Relaxed structures: Ru3PtGa4

In Ru3PtGa4, one Ga atom in 16 (14-fold site) was replaced by Si, Ge or Cd. All runs used one cell of 32 atoms, in which the atoms and the lattice relaxed.

Ru3PtGa4 (R-3m), relaxed in HSE06:
{"group": "R-3m", "cell": {"a": 4.248, "c": 20.895}, "sites": [["Ga", "6c", 0, 0, 0.1214], ["Ga", "6c", 0, 0, 0.3714], ["Pt", "3b", 0, 0, 0.5], ["Ru", "3a", 0, 0, 0], ["Ru", "6c", 0, 0, 0.2466]]}

Si substituting for Ga (14-fold site) in Ru3PtGa4 (R-3m), 1 in 16, relaxed in r2SCAN:
{"group": "R3m", "cell": {"a": 8.496, "c": 20.898}, "sites": [["Ga", "3a", 0, 0, 0.1282], ["Ga", "3a", 0, 0, 0.3782], ["Ga", "3a", 0, 0, 0.6213], ["Ga", "9b", 0.0001, 0.5001, 0.3784], ["Ga", "9b", 0.0006, 0.5003, 0.8717], ["Ga", "9b", 0.0027, 0.5013, 0.1278], ["Ga", "9b", 0.1676, 0.3353, 0.9559], ["Pt", "3a", 0, 0, 0.9987], ["Pt", "9b", 0.1675, 0.335, 0.333], ["Ru", "3a", 0, 0, 0.2518], ["Ru", "3a", 0, 0, 0.5007], ["Ru", "3a", 0, 0, 0.7488], ["Ru", "9b", 0.0014, 0.5007, 0.7474], ["Ru", "9b", 0.0093, 0.5047, 0.5009], ["Ru", "9b", 0.1703, 0.3406, 0.5858], ["Si", "3a", 0, 0, 0.8696]]}

Si substituting for Ga (14-fold site) in Ru3PtGa4 (R-3m), 1 in 16, relaxed in PBEsol:
{"group": "R3m", "cell": {"a": 8.474, "c": 20.836}, "sites": [["Ga", "3a", 0, 0, 0.3785], ["Ga", "3a", 0, 0, 0.6219], ["Ga", "3a", 0, 0, 0.8719], ["Ga", "9b", 0.0019, 0.501, 0.3773], ["Ga", "9b", 0.1667, 0.3335, 0.9551], ["Ga", "9b", 0.167, 0.3339, 0.4615], ["Ga", "9b", 0.168, 0.336, 0.2057], ["Pt", "3a", 0, 0, 0.0013], ["Pt", "9b", 0.0015, 0.5007, 0.0003], ["Ru", "3a", 0, 0, 0.2514], ["Ru", "3a", 0, 0, 0.4994], ["Ru", "3a", 0, 0, 0.7482], ["Ru", "9b", 0.0067, 0.5034, 0.7475], ["Ru", "9b", 0.1675, 0.3349, 0.586], ["Ru", "9b", 0.1713, 0.3426, 0.8324], ["Si", "3a", 0, 0, 0.13]]}

Si substituting for Ga (14-fold site) in Ru3PtGa4 (R-3m), 1 in 16, relaxed in HSE06:
{"group": "R3m", "cell": {"a": 8.477, "c": 20.862}, "sites": [["Ga", "3a", 0, 0, 0.1285], ["Ga", "3a", 0, 0, 0.3786], ["Ga", "3a", 0, 0, 0.6211], ["Ga", "9b", 0.0001, 0.5, 0.3787], ["Ga", "9b", 0.0007, 0.5003, 0.8714], ["Ga", "9b", 0.0031, 0.5015, 0.128], ["Ga", "9b", 0.1675, 0.3351, 0.9556], ["Pt", "3a", 0, 0, 0.9988], ["Pt", "9b", 0.1674, 0.3348, 0.333], ["Ru", "3a", 0, 0, 0.2519], ["Ru", "3a", 0, 0, 0.5008], ["Ru", "3a", 0, 0, 0.7488], ["Ru", "9b", 0.0014, 0.5007, 0.7472], ["Ru", "9b", 0.01, 0.505, 0.5009], ["Ru", "9b", 0.1705, 0.3409, 0.5859], ["Si", "3a", 0, 0, 0.8691]]}

Ge substituting for Ga (14-fold site) in Ru3PtGa4 (R-3m), 1 in 16, relaxed in r2SCAN:
{"group": "R3m", "cell": {"a": 8.511, "c": 20.945}, "sites": [["Ga", "3a", 0, 0, 0.3786], ["Ga", "3a", 0, 0, 0.6218], ["Ga", "3a", 0, 0, 0.8716], ["Ga", "9b", 0.0025, 0.5013, 0.3774], ["Ga", "9b", 0.1668, 0.3336, 0.955], ["Ga", "9b", 0.1668, 0.3337, 0.4616], ["Ga", "9b", 0.1685, 0.337, 0.2059], ["Ge", "3a", 0, 0, 0.1296], ["Pt", "3a", 0, 0, 0.9992], ["Pt", "9b", 0.001, 0.5005, 0.0004], ["Ru", "3a", 0, 0, 0.2528], ["Ru", "3a", 0, 0, 0.4993], ["Ru", "3a", 0, 0, 0.748], ["Ru", "9b", 0.005, 0.5025, 0.7471], ["Ru", "9b", 0.1669, 0.3338, 0.5861], ["Ru", "9b", 0.1695, 0.3389, 0.8329]]}

Ge substituting for Ga (14-fold site) in Ru3PtGa4 (R-3m), 1 in 16, relaxed in PBEsol:
{"group": "R3m", "cell": {"a": 8.488, "c": 20.879}, "sites": [["Ga", "3a", 0, 0, 0.1282], ["Ga", "3a", 0, 0, 0.378], ["Ga", "3a", 0, 0, 0.6215], ["Ga", "9b", 0.0003, 0.5001, 0.3782], ["Ga", "9b", 0.0003, 0.5002, 0.8719], ["Ga", "9b", 0.0035, 0.5017, 0.1273], ["Ga", "9b", 0.1679, 0.3357, 0.956], ["Ge", "3a", 0, 0, 0.8707], ["Pt", "3a", 0, 0, 0.0007], ["Pt", "9b", 0.1671, 0.3341, 0.3329], ["Ru", "3a", 0, 0, 0.2519], ["Ru", "3a", 0, 0, 0.5007], ["Ru", "3a", 0, 0, 0.747], ["Ru", "9b", 0.0006, 0.5003, 0.7472], ["Ru", "9b", 0.0059, 0.5029, 0.5004], ["Ru", "9b", 0.169, 0.3381, 0.5864]]}

Ge substituting for Ga (14-fold site) in Ru3PtGa4 (R-3m), 1 in 16, relaxed in HSE06:
{"group": "R3m", "cell": {"a": 8.492, "c": 20.904}, "sites": [["Ga", "3a", 0, 0, 0.1287], ["Ga", "3a", 0, 0, 0.3785], ["Ga", "3a", 0, 0, 0.6212], ["Ga", "9b", 0.0002, 0.5001, 0.3786], ["Ga", "9b", 0.0004, 0.5002, 0.8714], ["Ga", "9b", 0.0039, 0.502, 0.1276], ["Ga", "9b", 0.1679, 0.3358, 0.9557], ["Ge", "3a", 0, 0, 0.8702], ["Pt", "3a", 0, 0, 0.0005], ["Pt", "9b", 0.167, 0.3341, 0.333], ["Ru", "3a", 0, 0, 0.2521], ["Ru", "3a", 0, 0, 0.5008], ["Ru", "3a", 0, 0, 0.7472], ["Ru", "9b", 0.0006, 0.5003, 0.7471], ["Ru", "9b", 0.0066, 0.5033, 0.5005], ["Ru", "9b", 0.1693, 0.3386, 0.5864]]}

Cd substituting for Ga (14-fold site) in Ru3PtGa4 (R-3m), 1 in 16, relaxed in r2SCAN:
{"group": "R3m", "cell": {"a": 8.553, "c": 21.005}, "sites": [["Cd", "3a", 0, 0, 0.8731], ["Ga", "3a", 0, 0, 0.1278], ["Ga", "3a", 0, 0, 0.3782], ["Ga", "3a", 0, 0, 0.6221], ["Ga", "9b", 0.0012, 0.5006, 0.6212], ["Ga", "9b", 0.1668, 0.3335, 0.7114], ["Ga", "9b", 0.1672, 0.3343, 0.205], ["Ga", "9b", 0.1675, 0.3349, 0.4621], ["Pt", "3a", 0, 0, 0.0032], ["Pt", "9b", 0.0019, 0.501, 0.0003], ["Ru", "3a", 0, 0, 0.2546], ["Ru", "3a", 0, 0, 0.4993], ["Ru", "3a", 0, 0, 0.7436], ["Ru", "9b", 0.0093, 0.5047, 0.2544], ["Ru", "9b", 0.168, 0.336, 0.0796], ["Ru", "9b", 0.1726, 0.3452, 0.8321]]}

Cd substituting for Ga (14-fold site) in Ru3PtGa4 (R-3m), 1 in 16, relaxed in PBEsol:
{"group": "R3m", "cell": {"a": 8.526, "c": 20.931}, "sites": [["Cd", "3a", 0, 0, 0.8731], ["Ga", "3a", 0, 0, 0.1275], ["Ga", "3a", 0, 0, 0.378], ["Ga", "3a", 0, 0, 0.6222], ["Ga", "9b", 0.0014, 0.5007, 0.6213], ["Ga", "9b", 0.1668, 0.3335, 0.7113], ["Ga", "9b", 0.1671, 0.3343, 0.2052], ["Ga", "9b", 0.1676, 0.3352, 0.462], ["Pt", "3a", 0, 0, 0.0031], ["Pt", "9b", 0.0015, 0.5008, 0.0003], ["Ru", "3a", 0, 0, 0.2547], ["Ru", "3a", 0, 0, 0.4994], ["Ru", "3a", 0, 0, 0.7438], ["Ru", "9b", 0.0089, 0.5044, 0.2543], ["Ru", "9b", 0.1681, 0.3362, 0.0796], ["Ru", "9b", 0.1726, 0.3452, 0.8321]]}

Cd substituting for Ga (14-fold site) in Ru3PtGa4 (R-3m), 1 in 16, relaxed in HSE06:
{"group": "R3m", "cell": {"a": 8.537, "c": 20.977}, "sites": [["Cd", "3a", 0, 0, 0.127], ["Ga", "3a", 0, 0, 0.3782], ["Ga", "3a", 0, 0, 0.6216], ["Ga", "3a", 0, 0, 0.8718], ["Ga", "9b", 0.0001, 0.5, 0.6216], ["Ga", "9b", 0.0009, 0.5004, 0.1287], ["Ga", "9b", 0.0016, 0.5008, 0.871], ["Ga", "9b", 0.1673, 0.3345, 0.7125], ["Pt", "3a", 0, 0, 0.9969], ["Pt", "9b", 0.1676, 0.3353, 0.333], ["Ru", "3a", 0, 0, 0.2566], ["Ru", "3a", 0, 0, 0.5007], ["Ru", "3a", 0, 0, 0.7456], ["Ru", "9b", 0.0022, 0.5011, 0.2538], ["Ru", "9b", 0.0112, 0.5056, 0.5012], ["Ru", "9b", 0.1713, 0.3427, 0.0789]]}
